Relaxed structures from a DFT study of Mo on Si's site at the Si core of the basal 90° Shockley partial in SiC (P63mc)

They can include metastable forms and reference structures, such as a clean host or a free molecule. Learned potentials proposed many of the starting structures, and made any amorphous part.

The defect in the perfect supercell (C448MoSi447, charge -1, net moment 1 μB), relaxed in r2SCAN:
896
Lattice="18.6574 -20.1532 -1.5388 18.6574 20.1532 1.5388 0 0 12.3107" pbc="T T T"
Si 17.779 -17.653 -0.013
C 17.759 -15.735 0.01
Si 15.993 -15.117 0.003
Si 21.321 -15.12 -0.002
C 15.989 -13.224 0.001
C 21.324 -13.227 0.001
Si 14.215 -12.597 0
Si 19.545 -12.601 -0.001
Si 24.876 -12.598 0
C 14.214 -10.7 0
C 19.546 -10.702 0
C 24.877 -10.702 0
Si 10.662 -10.078 0
Si 15.992 -10.08 0
Si 21.322 -10.08 0
Si 26.653 -10.079 0
C 10.663 -8.19 0
C 15.992 -8.189 0
C 21.323 -8.19 0
C 26.652 -8.19 0
Si 7.109 -7.559 0
Si 12.44 -7.559 0
Si 17.77 -7.56 0
Si 23.099 -7.56 0
Si 28.429 -7.559 0
C 7.113 -5.665 0
C 12.441 -5.664 0
C 17.77 -5.664 0
C 23.099 -5.664 0
C 28.428 -5.664 0
Si 5.335 -5.04 0
Si 10.664 -5.04 0
Si 15.994 -5.041 0
Si 21.322 -5.041 0
Si 26.652 -5.04 0
Si 31.982 -5.038 -0.001
C 5.339 -3.153 0
C 10.667 -3.152 0
C 15.994 -3.151 0
C 21.322 -3.152 0
C 26.649 -3.152 0
C 31.977 -3.149 -0.001
Si 3.557 -2.521 0
Si 8.889 -2.52 0
Si 14.218 -2.521 0
Si 19.546 -2.521 0
Si 24.874 -2.521 0
Si 30.202 -2.519 -0.001
C 35.288 -0.693 -0.005
C 3.563 -0.625 -0.001
C 8.893 -0.626 0
C 14.219 -0.626 0
C 19.545 -0.626 0
C 24.872 -0.626 0
C 30.193 -0.625 0
Si 5.336 -0.003 -0.001
Si 10.666 -0.002 0
Si 15.994 -0.002 0
Si 21.322 -0.002 0
Si 26.649 -0.002 0
Si 31.972 -0.003 -0.001
C 18.659 -18.26 1.545
Si 20.434 -17.638 1.536
C 15.097 -15.735 1.543
C 20.433 -15.739 1.539
Si 18.652 -15.119 1.537
C 13.324 -13.226 1.539
C 18.658 -13.225 1.54
C 23.989 -13.227 1.54
Si 16.881 -12.598 1.538
Si 22.21 -12.599 1.539
C 11.549 -10.701 1.539
C 16.88 -10.701 1.539
C 22.212 -10.702 1.539
Si 13.327 -10.079 1.539
Si 18.658 -10.08 1.539
Si 23.987 -10.08 1.539
C 7.998 -8.191 1.539
C 13.328 -8.189 1.539
C 18.658 -8.19 1.539
C 23.988 -8.19 1.539
C 29.317 -8.19 1.539
Si 9.775 -7.559 1.539
Si 15.105 -7.559 1.539
Si 20.434 -7.56 1.539
Si 25.764 -7.559 1.539
C 9.777 -5.664 1.539
C 15.105 -5.664 1.539
C 20.434 -5.664 1.539
C 25.763 -5.664 1.539
C 31.092 -5.664 1.539
Si 7.999 -5.04 1.539
Si 13.329 -5.041 1.539
Si 18.658 -5.041 1.539
Si 23.987 -5.041 1.539
Si 29.317 -5.039 1.539
C 8.004 -3.152 1.539
C 13.33 -3.152 1.539
C 18.658 -3.152 1.539
C 23.985 -3.152 1.538
C 29.313 -3.151 1.539
Si 6.225 -2.521 1.539
Si 11.554 -2.521 1.539
Si 16.882 -2.521 1.539
Si 22.21 -2.521 1.538
Si 27.538 -2.52 1.539
Si 32.862 -2.518 1.544
C 6.231 -0.626 1.539
C 11.556 -0.626 1.539
C 16.882 -0.626 1.539
C 22.209 -0.626 1.539
C 27.533 -0.626 1.539
Si 8.003 -0.002 1.539
Si 13.33 -0.002 1.539
Si 18.658 -0.002 1.539
Si 23.985 -0.002 1.538
Si 29.311 -0.002 1.54
C 2.675 1.893 1.54
C 8.002 1.887 1.539
C 13.33 1.887 1.539
C 18.658 1.887 1.539
C 23.985 1.887 1.538
C 29.313 1.888 1.539
C 34.638 1.896 1.543
Si 4.445 2.52 1.539
Si 9.776 2.518 1.539
Si 15.105 2.518 1.539
Si 20.434 2.519 1.539
Si 25.763 2.518 1.538
Si 31.094 2.517 1.539
C 4.447 4.416 1.539
C 9.776 4.413 1.539
C 15.105 4.413 1.539
C 20.434 4.413 1.538
C 25.763 4.413 1.538
C 31.093 4.414 1.539
Si 7.997 5.036 1.539
Si 13.328 5.037 1.539
Si 18.658 5.038 1.539
Si 23.987 5.037 1.538
Si 29.318 5.036 1.539
C 7.997 6.926 1.539
C 13.328 6.926 1.539
C 18.657 6.926 1.539
C 23.987 6.925 1.539
C 29.317 6.926 1.539
Si 11.55 7.556 1.539
Si 16.881 7.558 1.539
Si 22.211 7.558 1.539
Si 27.542 7.556 1.539
C 11.55 9.451 1.539
C 16.881 9.452 1.539
C 22.211 9.451 1.539
C 27.542 9.451 1.539
Si 13.326 10.075 1.539
Si 18.658 10.078 1.539
Si 23.989 10.074 1.539
C 13.325 11.962 1.538
C 18.658 11.965 1.539
C 23.991 11.96 1.538
Si 15.102 12.595 1.538
Si 20.432 12.603 1.539
C 15.099 14.486 1.538
C 20.432 14.499 1.539
Si 18.657 15.148 1.539
C 18.661 17.071 1.537
Si 16.826 17.625 1.538
C 32.828 -0.625 1.56
Si 2.705 0.006 1.567
Si 34.603 0.012 1.556
Mo 18.592 19.901 1.566
C 1.009 -0.686 1.714
Si 17.77 -17.633 3.076
C 17.765 -15.737 3.081
Si 15.99 -15.116 3.079
Si 21.32 -15.12 3.076
C 15.991 -13.225 3.078
C 21.323 -13.228 3.078
Si 14.215 -12.597 3.077
Si 19.546 -12.598 3.078
Si 24.876 -12.598 3.078
C 14.215 -10.701 3.078
C 19.546 -10.701 3.078
C 24.877 -10.702 3.078
Si 10.662 -10.078 3.078
Si 15.993 -10.079 3.078
Si 21.323 -10.08 3.078
Si 26.653 -10.079 3.078
C 10.663 -8.19 3.078
C 15.993 -8.189 3.078
C 21.323 -8.19 3.078
C 26.652 -8.19 3.078
Si 7.109 -7.559 3.078
Si 12.44 -7.559 3.078
Si 17.77 -7.56 3.078
Si 23.099 -7.56 3.078
Si 28.429 -7.559 3.077
C 7.113 -5.666 3.078
C 12.441 -5.664 3.078
C 17.77 -5.664 3.078
C 23.099 -5.664 3.077
C 28.427 -5.665 3.077
Si 5.335 -5.041 3.077
Si 10.664 -5.04 3.078
Si 15.994 -5.041 3.078
Si 21.322 -5.041 3.077
Si 26.651 -5.04 3.077
Si 31.981 -5.04 3.079
C 5.343 -3.155 3.08
C 10.667 -3.152 3.078
C 15.994 -3.152 3.078
C 21.322 -3.152 3.077
C 26.649 -3.152 3.078
C 31.974 -3.154 3.081
Si 3.567 -2.519 3.08
Si 8.89 -2.52 3.078
Si 14.218 -2.521 3.078
Si 19.546 -2.521 3.077
Si 24.874 -2.521 3.077
Si 30.2 -2.52 3.08
C 3.598 -0.628 3.098
C 8.893 -0.626 3.078
C 14.219 -0.626 3.077
C 19.545 -0.626 3.077
C 24.871 -0.626 3.078
C 30.187 -0.625 3.084
C 35.538 -0.626 3.073
Si 0.014 0.009 3.099
Si 5.353 -0.002 3.087
Si 10.667 -0.002 3.078
Si 15.994 -0.002 3.077
Si 21.321 -0.002 3.077
Si 26.648 -0.002 3.078
Si 31.962 0.001 3.088
C 5.34 1.888 3.079
C 10.666 1.887 3.078
C 15.994 1.887 3.078
C 21.321 1.887 3.077
C 26.649 1.887 3.078
C 31.975 1.89 3.081
Si 7.112 2.519 3.078
Si 12.441 2.518 3.078
Si 17.77 2.519 3.077
Si 23.098 2.519 3.077
Si 28.427 2.518 3.078
Si 33.757 2.523 3.078
C 7.111 4.414 3.078
C 12.441 4.413 3.078
C 17.77 4.413 3.077
C 23.098 4.413 3.077
C 28.427 4.414 3.078
Si 5.331 5.035 3.078
Si 10.663 5.037 3.078
Si 15.993 5.037 3.078
Si 21.322 5.038 3.077
Si 26.652 5.037 3.077
Si 31.982 5.037 3.079
C 10.662 6.925 3.078
C 15.993 6.926 3.077
C 21.322 6.926 3.077
C 26.652 6.925 3.078
Si 8.884 7.556 3.078
Si 14.216 7.557 3.078
Si 19.546 7.558 3.077
Si 24.876 7.557 3.078
Si 30.207 7.557 3.078
C 8.884 9.451 3.078
C 14.216 9.451 3.077
C 19.546 9.452 3.077
C 24.877 9.45 3.078
Si 10.661 10.075 3.078
Si 15.993 10.077 3.078
Si 21.323 10.078 3.077
Si 26.654 10.075 3.078
C 15.992 11.965 3.078
C 21.323 11.965 3.076
Si 12.437 12.595 3.077
Si 17.77 12.602 3.075
Si 23.103 12.593 3.077
C 17.768 14.498 3.074
C 23.108 14.482 3.078
Si 15.985 15.109 3.082
Si 21.332 15.109 3.079
C 15.976 16.984 3.088
C 21.346 16.982 3.082
Si 19.576 17.63 3.122
C 18.655 -18.263 4.616
Si 20.434 -17.639 4.616
C 15.099 -15.738 4.617
C 20.434 -15.741 4.617
Si 18.655 -15.118 4.617
C 13.325 -13.226 4.617
C 18.658 -13.227 4.617
C 23.989 -13.228 4.617
Si 16.881 -12.597 4.617
Si 22.21 -12.599 4.617
C 11.55 -10.702 4.616
C 16.881 -10.701 4.617
C 22.211 -10.702 4.617
Si 13.327 -10.079 4.617
Si 18.658 -10.079 4.617
Si 23.987 -10.08 4.617
C 7.998 -8.19 4.617
C 13.328 -8.189 4.617
C 18.658 -8.189 4.617
C 23.987 -8.19 4.616
C 29.317 -8.191 4.616
Si 9.775 -7.559 4.617
Si 15.105 -7.559 4.617
Si 20.434 -7.56 4.617
Si 25.764 -7.559 4.616
C 9.777 -5.665 4.617
C 15.106 -5.664 4.617
C 20.434 -5.664 4.616
C 25.762 -5.665 4.616
C 31.091 -5.666 4.617
Si 8 -5.04 4.617
Si 13.329 -5.041 4.617
Si 18.658 -5.041 4.616
Si 23.987 -5.041 4.616
Si 29.316 -5.04 4.617
C 8.005 -3.152 4.618
C 13.331 -3.152 4.617
C 18.658 -3.151 4.616
C 23.985 -3.152 4.616
C 29.311 -3.153 4.618
Si 6.227 -2.52 4.618
Si 11.555 -2.521 4.616
Si 16.882 -2.521 4.616
Si 22.209 -2.521 4.616
Si 27.537 -2.521 4.617
Si 32.87 -2.52 4.616
C 0.89 -0.626 4.641
C 6.241 -0.626 4.623
C 11.557 -0.626 4.616
C 16.882 -0.625 4.616
C 22.208 -0.626 4.616
C 27.531 -0.626 4.618
C 32.866 -0.625 4.617
Si 2.671 -0.006 4.618
Si 8.008 -0.002 4.62
Si 13.331 -0.002 4.616
Si 18.658 -0.002 4.616
Si 23.984 -0.002 4.616
Si 29.308 -0.001 4.62
Si 34.649 -0.001 4.613
C 2.669 1.885 4.616
C 8.004 1.888 4.617
C 13.331 1.887 4.616
C 18.658 1.887 4.616
C 23.985 1.887 4.616
C 29.312 1.888 4.618
C 34.646 1.89 4.616
Si 4.444 2.515 4.616
Si 9.777 2.518 4.617
Si 15.106 2.519 4.616
Si 20.434 2.519 4.616
Si 25.762 2.519 4.616
Si 31.091 2.52 4.617
C 4.444 4.412 4.617
C 9.776 4.413 4.617
C 15.105 4.413 4.616
C 20.434 4.413 4.616
C 25.762 4.413 4.616
C 31.09 4.415 4.618
Si 7.997 5.036 4.617
Si 13.328 5.037 4.616
Si 18.658 5.038 4.616
Si 23.987 5.037 4.616
Si 29.317 5.037 4.617
C 7.997 6.925 4.617
C 13.328 6.925 4.616
C 18.657 6.926 4.616
C 23.987 6.926 4.616
C 29.317 6.926 4.617
Si 11.55 7.556 4.616
Si 16.881 7.557 4.616
Si 22.211 7.558 4.616
Si 27.541 7.557 4.617
C 11.55 9.45 4.616
C 16.881 9.451 4.616
C 22.211 9.452 4.616
C 27.542 9.451 4.617
Si 13.326 10.075 4.616
Si 18.657 10.078 4.615
Si 23.989 10.075 4.617
C 13.325 11.961 4.616
C 18.657 11.965 4.615
C 23.99 11.962 4.617
Si 15.102 12.593 4.618
Si 20.435 12.596 4.617
C 15.098 14.482 4.62
C 20.436 14.487 4.617
Si 18.655 15.111 4.621
C 18.653 16.986 4.629
Si 16.882 17.634 4.609
Si 17.769 -17.634 6.157
C 17.766 -15.737 6.155
Si 15.99 -15.116 6.155
Si 21.32 -15.12 6.157
C 15.991 -13.225 6.155
C 21.323 -13.228 6.156
Si 14.215 -12.597 6.156
Si 19.546 -12.599 6.156
Si 24.876 -12.598 6.155
C 14.215 -10.701 6.155
C 19.546 -10.702 6.155
C 24.877 -10.703 6.155
Si 10.662 -10.078 6.155
Si 15.993 -10.079 6.156
Si 21.323 -10.08 6.155
Si 26.652 -10.079 6.155
C 10.663 -8.19 6.155
C 15.993 -8.189 6.155
C 21.323 -8.19 6.155
C 26.652 -8.191 6.155
Si 7.109 -7.558 6.155
Si 12.44 -7.559 6.155
Si 17.77 -7.56 6.155
Si 23.099 -7.56 6.155
Si 28.429 -7.559 6.155
C 7.111 -5.664 6.155
C 12.442 -5.664 6.155
C 17.77 -5.664 6.155
C 23.099 -5.664 6.155
C 28.426 -5.666 6.155
Si 5.333 -5.038 6.155
Si 10.665 -5.04 6.155
Si 15.994 -5.041 6.155
Si 21.322 -5.041 6.155
Si 26.651 -5.041 6.155
Si 31.981 -5.04 6.155
C 5.337 -3.151 6.155
C 10.669 -3.152 6.155
C 15.994 -3.152 6.155
C 21.322 -3.152 6.155
C 26.647 -3.152 6.155
C 31.978 -3.152 6.154
Si 3.557 -2.518 6.155
Si 8.892 -2.52 6.155
Si 14.218 -2.521 6.155
Si 19.546 -2.521 6.155
Si 24.873 -2.521 6.155
Si 30.203 -2.52 6.155
C 3.565 -0.626 6.155
C 8.9 -0.626 6.155
C 14.219 -0.625 6.155
C 19.545 -0.626 6.155
C 24.869 -0.626 6.155
C 30.2 -0.625 6.155
C 35.534 -0.625 6.154
Si 0.001 -0.001 6.156
Si 5.34 -0.003 6.155
Si 10.67 -0.002 6.155
Si 15.994 -0.002 6.155
Si 21.321 -0.002 6.155
Si 26.645 -0.001 6.155
Si 31.981 -0.001 6.154
C 5.337 1.887 6.155
C 10.668 1.887 6.155
C 15.994 1.887 6.155
C 21.321 1.887 6.155
C 26.648 1.888 6.155
C 31.979 1.889 6.155
Si 7.111 2.517 6.155
Si 12.442 2.519 6.155
Si 17.77 2.519 6.155
Si 23.098 2.519 6.155
Si 28.425 2.519 6.155
Si 33.76 2.518 6.155
C 7.11 4.413 6.155
C 12.441 4.413 6.155
C 17.77 4.413 6.155
C 23.098 4.413 6.155
C 28.426 4.414 6.155
Si 5.33 5.034 6.155
Si 10.663 5.037 6.155
Si 15.993 5.037 6.155
Si 21.322 5.037 6.155
Si 26.651 5.037 6.155
Si 31.982 5.037 6.155
C 10.662 6.925 6.155
C 15.993 6.925 6.155
C 21.322 6.926 6.155
C 26.652 6.926 6.155
Si 8.884 7.556 6.155
Si 14.215 7.556 6.155
Si 19.546 7.558 6.155
Si 24.876 7.557 6.155
Si 30.207 7.556 6.155
C 14.215 9.45 6.155
C 8.884 9.451 6.155
C 19.546 9.451 6.154
C 24.877 9.451 6.155
Si 10.661 10.074 6.155
Si 15.992 10.074 6.155
Si 21.323 10.076 6.155
Si 26.654 10.075 6.155
C 15.991 11.96 6.156
C 21.324 11.963 6.155
Si 12.437 12.594 6.155
Si 17.768 12.593 6.156
Si 23.1 12.596 6.155
C 17.765 14.483 6.157
C 23.102 14.489 6.155
Si 15.99 15.114 6.155
Si 21.323 15.117 6.155
C 15.988 17.001 6.153
C 21.326 17.003 6.155
Si 19.544 17.636 6.159
C 18.659 -18.262 7.688
Si 20.434 -17.639 7.697
C 15.097 -15.735 7.691
C 20.433 -15.74 7.695
Si 18.653 -15.12 7.698
C 13.324 -13.226 7.694
C 18.657 -13.226 7.694
C 23.989 -13.228 7.694
Si 16.881 -12.598 7.695
Si 22.21 -12.599 7.695
C 11.549 -10.701 7.694
C 16.881 -10.701 7.694
C 22.211 -10.702 7.694
Si 13.327 -10.079 7.694
Si 18.658 -10.08 7.695
Si 23.987 -10.08 7.694
C 7.998 -8.19 7.694
C 13.328 -8.189 7.694
C 18.658 -8.19 7.694
C 23.987 -8.19 7.694
C 29.317 -8.191 7.694
Si 9.775 -7.559 7.694
Si 15.105 -7.559 7.694
Si 20.434 -7.56 7.694
Si 25.764 -7.559 7.694
C 9.777 -5.665 7.694
C 15.106 -5.664 7.694
C 20.434 -5.664 7.694
C 25.763 -5.665 7.694
C 31.091 -5.666 7.692
Si 8 -5.04 7.694
Si 13.329 -5.041 7.694
Si 18.658 -5.041 7.694
Si 23.987 -5.041 7.694
Si 29.316 -5.04 7.693
C 8.005 -3.152 7.693
C 13.331 -3.152 7.694
C 18.658 -3.151 7.694
C 23.985 -3.152 7.694
C 29.311 -3.153 7.692
Si 6.227 -2.52 7.693
Si 11.555 -2.521 7.694
Si 16.882 -2.521 7.694
Si 22.209 -2.521 7.694
Si 27.537 -2.521 7.693
Si 32.869 -2.52 7.693
C 0.89 -0.627 7.67
C 6.24 -0.626 7.688
C 11.557 -0.626 7.695
C 16.882 -0.625 7.694
C 22.208 -0.626 7.694
C 27.531 -0.626 7.691
C 32.865 -0.625 7.692
Si 2.671 -0.006 7.693
Si 8.008 -0.002 7.691
Si 13.331 -0.002 7.695
Si 18.658 -0.002 7.694
Si 23.984 -0.002 7.694
Si 29.308 -0.001 7.69
Si 34.649 -0.002 7.694
C 2.669 1.885 7.694
C 8.004 1.888 7.694
C 13.331 1.887 7.694
C 18.658 1.887 7.694
C 23.985 1.887 7.694
C 29.312 1.888 7.692
C 34.645 1.889 7.693
Si 4.444 2.515 7.695
Si 9.777 2.518 7.694
Si 15.106 2.518 7.694
Si 20.434 2.519 7.694
Si 25.762 2.519 7.694
Si 31.091 2.52 7.692
C 4.443 4.412 7.695
C 9.776 4.413 7.694
C 15.105 4.413 7.694
C 20.434 4.413 7.694
C 25.762 4.413 7.694
C 31.09 4.415 7.693
Si 7.997 5.036 7.694
Si 13.328 5.037 7.694
Si 18.658 5.037 7.694
Si 23.987 5.037 7.694
Si 29.317 5.037 7.694
C 7.997 6.925 7.694
C 13.328 6.925 7.694
C 18.658 6.925 7.694
C 23.987 6.925 7.694
C 29.317 6.926 7.694
Si 11.55 7.556 7.694
Si 16.881 7.556 7.694
Si 22.211 7.557 7.694
Si 27.541 7.557 7.694
C 16.881 9.449 7.694
C 11.55 9.45 7.694
C 22.211 9.451 7.694
C 27.542 9.451 7.694
Si 13.326 10.075 7.694
Si 18.658 10.075 7.694
Si 23.988 10.076 7.694
C 13.325 11.962 7.694
C 18.658 11.961 7.694
C 23.989 11.963 7.694
Si 15.103 12.595 7.694
Si 20.434 12.596 7.694
C 15.1 14.487 7.693
C 20.434 14.489 7.694
Si 18.655 15.113 7.694
C 18.654 16.997 7.694
Si 16.878 17.633 7.693
Si 17.782 -17.65 9.245
C 17.76 -15.736 9.228
Si 15.992 -15.118 9.232
Si 21.32 -15.121 9.237
C 15.989 -13.225 9.233
C 21.324 -13.228 9.233
Si 14.215 -12.597 9.233
Si 19.545 -12.601 9.235
Si 24.876 -12.598 9.233
C 14.214 -10.701 9.233
C 19.546 -10.703 9.233
C 24.877 -10.702 9.233
Si 10.662 -10.078 9.233
Si 15.992 -10.08 9.233
Si 21.322 -10.081 9.233
Si 26.653 -10.079 9.233
C 10.663 -8.19 9.233
C 15.993 -8.19 9.233
C 21.322 -8.19 9.233
C 26.652 -8.19 9.233
Si 7.109 -7.559 9.233
Si 12.44 -7.559 9.233
Si 17.77 -7.56 9.233
Si 23.099 -7.56 9.233
Si 28.429 -7.559 9.233
C 7.113 -5.666 9.232
C 12.441 -5.664 9.233
C 17.77 -5.664 9.233
C 23.099 -5.664 9.233
C 28.427 -5.665 9.232
Si 5.335 -5.04 9.233
Si 10.664 -5.04 9.233
Si 15.994 -5.041 9.233
Si 21.322 -5.041 9.233
Si 26.651 -5.04 9.233
Si 31.981 -5.041 9.23
C 5.343 -3.155 9.231
C 10.667 -3.152 9.233
C 15.994 -3.152 9.233
C 21.322 -3.152 9.233
C 26.649 -3.152 9.232
C 31.974 -3.155 9.228
Si 3.566 -2.519 9.231
Si 8.89 -2.52 9.233
Si 14.218 -2.521 9.233
Si 19.546 -2.521 9.233
Si 24.874 -2.521 9.233
Si 30.2 -2.52 9.229
C 3.596 -0.628 9.214
C 8.893 -0.626 9.233
C 14.219 -0.626 9.233
C 19.545 -0.626 9.233
C 24.871 -0.626 9.232
C 30.186 -0.626 9.225
C 35.538 -0.625 9.234
Si 0.017 0.007 9.214
Si 5.351 -0.002 9.225
Si 10.667 -0.002 9.233
Si 15.994 -0.002 9.233
Si 21.321 -0.002 9.233
Si 26.648 -0.002 9.232
Si 31.961 0 9.22
C 5.34 1.888 9.232
C 10.666 1.887 9.233
C 15.994 1.887 9.233
C 21.321 1.887 9.233
C 26.649 1.887 9.232
C 31.975 1.89 9.228
Si 7.112 2.518 9.232
Si 12.441 2.518 9.233
Si 17.77 2.519 9.233
Si 23.098 2.519 9.233
Si 28.427 2.518 9.232
Si 33.758 2.523 9.231
C 7.111 4.414 9.233
C 12.441 4.413 9.233
C 17.77 4.413 9.233
C 23.098 4.413 9.233
C 28.427 4.414 9.233
Si 5.331 5.035 9.233
Si 10.663 5.036 9.233
Si 15.993 5.037 9.233
Si 21.322 5.037 9.233
Si 26.652 5.037 9.233
Si 31.982 5.037 9.232
C 10.662 6.925 9.233
C 15.993 6.925 9.233
C 21.322 6.926 9.233
C 26.652 6.925 9.233
Si 8.884 7.556 9.233
Si 14.215 7.556 9.233
Si 19.546 7.558 9.233
Si 24.876 7.557 9.233
Si 30.207 7.557 9.233
C 14.215 9.45 9.233
C 8.884 9.45 9.233
C 19.546 9.451 9.233
C 24.877 9.45 9.232
Si 10.661 10.074 9.233
Si 15.992 10.074 9.232
Si 21.323 10.076 9.233
Si 26.654 10.075 9.233
C 15.991 11.96 9.232
C 21.324 11.963 9.233
Si 12.437 12.594 9.232
Si 17.768 12.594 9.232
Si 23.1 12.596 9.233
C 17.765 14.483 9.231
C 23.102 14.489 9.233
Si 15.989 15.114 9.232
Si 21.323 15.117 9.233
C 15.988 17.001 9.232
C 21.326 17.003 9.233
Si 19.544 17.636 9.228
C 0.996 -0.678 10.61
C 32.825 -0.626 10.748
Si 2.694 0.005 10.743
Si 34.597 0.01 10.748
C 18.653 -18.235 10.773
Si 20.414 -17.651 10.769
C 15.101 -15.737 10.772
C 20.437 -15.739 10.773
Si 18.652 -15.13 10.774
C 13.324 -13.226 10.772
C 18.656 -13.23 10.773
C 23.989 -13.227 10.772
Si 16.881 -12.6 10.772
Si 22.21 -12.599 10.772
C 11.549 -10.702 10.772
C 16.88 -10.702 10.772
C 22.212 -10.702 10.772
Si 13.327 -10.078 10.772
Si 18.657 -10.081 10.772
Si 23.987 -10.08 10.772
C 7.998 -8.191 10.772
C 13.328 -8.189 10.772
C 18.658 -8.19 10.772
C 23.988 -8.19 10.772
C 29.317 -8.19 10.772
Si 9.775 -7.559 10.772
Si 15.105 -7.559 10.772
Si 20.434 -7.56 10.772
Si 25.764 -7.559 10.772
C 9.777 -5.664 10.772
C 15.105 -5.664 10.772
C 20.434 -5.664 10.772
C 25.763 -5.664 10.772
C 31.093 -5.664 10.771
Si 7.999 -5.04 10.772
Si 13.329 -5.041 10.772
Si 18.658 -5.041 10.772
Si 23.987 -5.041 10.772
Si 29.317 -5.039 10.771
C 8.003 -3.152 10.771
C 13.33 -3.152 10.772
C 18.658 -3.152 10.772
C 23.985 -3.152 10.771
C 29.313 -3.151 10.771
Si 6.225 -2.521 10.772
Si 11.554 -2.521 10.772
Si 16.882 -2.521 10.772
Si 22.21 -2.521 10.772
Si 27.538 -2.52 10.771
Si 32.862 -2.519 10.764
C 6.231 -0.626 10.771
C 11.556 -0.626 10.772
C 16.882 -0.626 10.772
C 22.209 -0.626 10.772
C 27.533 -0.626 10.771
Si 8.003 -0.002 10.772
Si 13.33 -0.002 10.772
Si 18.658 -0.002 10.772
Si 23.985 -0.002 10.771
Si 29.311 -0.002 10.77
C 2.675 1.892 10.769
C 8.002 1.887 10.772
C 13.33 1.887 10.772
C 18.658 1.887 10.772
C 23.985 1.887 10.772
C 29.313 1.887 10.771
C 34.64 1.896 10.766
Si 4.444 2.519 10.772
Si 9.776 2.518 10.772
Si 15.105 2.518 10.772
Si 20.434 2.519 10.772
Si 25.763 2.518 10.771
Si 31.093 2.517 10.771
C 4.446 4.415 10.772
C 9.776 4.413 10.772
C 15.105 4.413 10.772
C 20.434 4.413 10.772
C 25.763 4.413 10.772
C 31.093 4.414 10.771
Si 7.997 5.036 10.772
Si 13.328 5.037 10.772
Si 18.658 5.038 10.772
Si 23.987 5.037 10.772
Si 29.318 5.036 10.772
C 7.997 6.925 10.772
C 13.328 6.925 10.772
C 18.657 6.926 10.772
C 23.987 6.925 10.771
C 29.317 6.926 10.772
Si 11.55 7.556 10.772
Si 16.881 7.557 10.772
Si 22.211 7.558 10.772
Si 27.542 7.556 10.772
C 11.549 9.45 10.772
C 16.881 9.451 10.772
C 22.211 9.452 10.772
C 27.542 9.451 10.772
Si 13.326 10.075 10.772
Si 18.657 10.078 10.772
Si 23.989 10.075 10.771
C 13.325 11.961 10.771
C 18.657 11.965 10.773
C 23.99 11.962 10.771
Si 15.102 12.593 10.769
Si 20.435 12.597 10.771
C 15.098 14.482 10.767
C 20.435 14.487 10.771
Si 18.655 15.112 10.767
C 18.652 16.987 10.758
Si 16.881 17.633 10.775
C 5.338 1.887 12.311
C 10.666 1.887 12.311
C 15.994 1.887 12.311
C 21.322 1.887 12.31
C 26.649 1.887 12.31
C 31.978 1.887 12.31
Si 7.11 2.517 12.311
Si 12.441 2.518 12.311
Si 17.77 2.519 12.311
Si 23.098 2.519 12.31
Si 28.428 2.518 12.31
Si 33.761 2.519 12.31
C 7.111 4.413 12.311
C 12.441 4.413 12.311
C 17.77 4.413 12.311
C 23.098 4.413 12.31
C 28.428 4.413 12.31
Si 5.331 5.036 12.311
Si 10.663 5.036 12.311
Si 15.993 5.037 12.311
Si 21.323 5.038 12.31
Si 26.653 5.036 12.31
Si 31.985 5.036 12.311
C 10.662 6.925 12.311
C 15.993 6.926 12.311
C 21.322 6.926 12.31
C 26.652 6.925 12.31
Si 8.884 7.556 12.311
Si 14.216 7.557 12.311
Si 19.546 7.558 12.311
Si 24.877 7.556 12.31
Si 30.207 7.556 12.311
C 8.884 9.451 12.311
C 14.216 9.451 12.31
C 19.546 9.452 12.311
C 24.877 9.45 12.31
Si 10.661 10.075 12.311
Si 15.993 10.077 12.31
Si 21.323 10.078 12.311
Si 26.654 10.075 12.31
C 15.992 11.965 12.31
C 21.323 11.966 12.312
Si 12.437 12.595 12.31
Si 17.77 12.602 12.313
Si 23.103 12.593 12.311
C 17.768 14.499 12.314
C 23.107 14.483 12.311
Si 15.984 15.108 12.305
Si 21.331 15.111 12.309
C 15.975 16.982 12.297
C 21.345 16.985 12.307
Si 19.576 17.636 12.266
